Relaxed crystal structures

Zn2GaV3O11 (P-1), relaxed in r2SCAN:
{"group": "P-1", "cell": {"a": 6.455, "b": 6.799, "c": 9.845, "alpha": 97.83, "beta": 101.73, "gamma": 101.36}, "sites": [["Zn", "2i", 0.1779, 0.3785, 0.3367], ["Zn", "2i", 0.2147, 0.9953, 0.7221], ["Ga", "2i", 0.3108, 0.3241, 0.9974], ["V", "2i", 0.2447, 0.8223, 0.0252], ["V", "2i", 0.3017, 0.9256, 0.3861], ["V", "2i", 0.3248, 0.5148, 0.7125], ["O", "2i", 0.0182, 0.288, 0.0039], ["O", "2i", 0.1103, 0.0661, 0.3525], ["O", "2i", 0.1527, 0.6823, 0.7245], ["O", "2i", 0.1875, 0.6837, 0.3589], ["O", "2i", 0.255, 0.3001, 0.7864], ["O", "2i", 0.284, 0.0297, 0.9401], ["O", "2i", 0.3057, 0.432, 0.5453], ["O", "2i", 0.3469, 0.922, 0.1951], ["O", "2i", 0.3759, 0.6227, 0.9884], ["O", "2i", 0.3868, 0.9918, 0.5794], ["O", "2i", 0.3931, 0.3709, 0.2111]]}

NaCdVO4 (Cmcm), relaxed in r2SCAN:
{"group": "Cmcm", "cell": {"a": 5.828, "b": 9.129, "c": 7.034}, "sites": [["Na", "4c", 0, 0.3174, 0.25], ["Cd", "4a", 0, 0, 0], ["V", "4c", 0, 0.6498, 0.25], ["O", "8f", 0, 0.2423, 0.5562], ["O", "8g", 0.242, 0.5373, 0.25]]}

LiMgVO4 (Cmcm), relaxed in r2SCAN:
{"group": "Cmcm", "cell": {"a": 5.624, "b": 8.571, "c": 6.216}, "sites": [["Li", "4c", 0, 0.3376, 0.25], ["Mg", "4a", 0, 0, 0], ["V", "4c", 0, 0.6455, 0.25], ["O", "8f", 0, 0.241, 0.5298], ["O", "8g", 0.2448, 0.5199, 0.25]]}

LiCdVO4 (Cmcm), relaxed in r2SCAN:
{"group": "Cmcm", "cell": {"a": 5.966, "b": 8.918, "c": 6.451}, "sites": [["Li", "4c", 0, 0.3418, 0.25], ["Cd", "4a", 0, 0, 0], ["V", "4c", 0, 0.6403, 0.25], ["O", "8f", 0, 0.2545, 0.5321], ["O", "8g", 0.2275, 0.5178, 0.25]]}

Cd3V2O8 (Cmce), relaxed in r2SCAN:
{"group": "Cmce", "cell": {"a": 6.549, "b": 12.08, "c": 8.767}, "sites": [["Cd", "4a", 0, 0, 0], ["Cd", "8e", 0.25, 0.1406, 0.25], ["V", "8f", 0, 0.1175, 0.6203], ["O", "8f", 0, 0.0013, 0.7461], ["O", "8f", 0, 0.262, 0.2238], ["O", "16g", 0.2127, 0.1169, 0.5099]]}
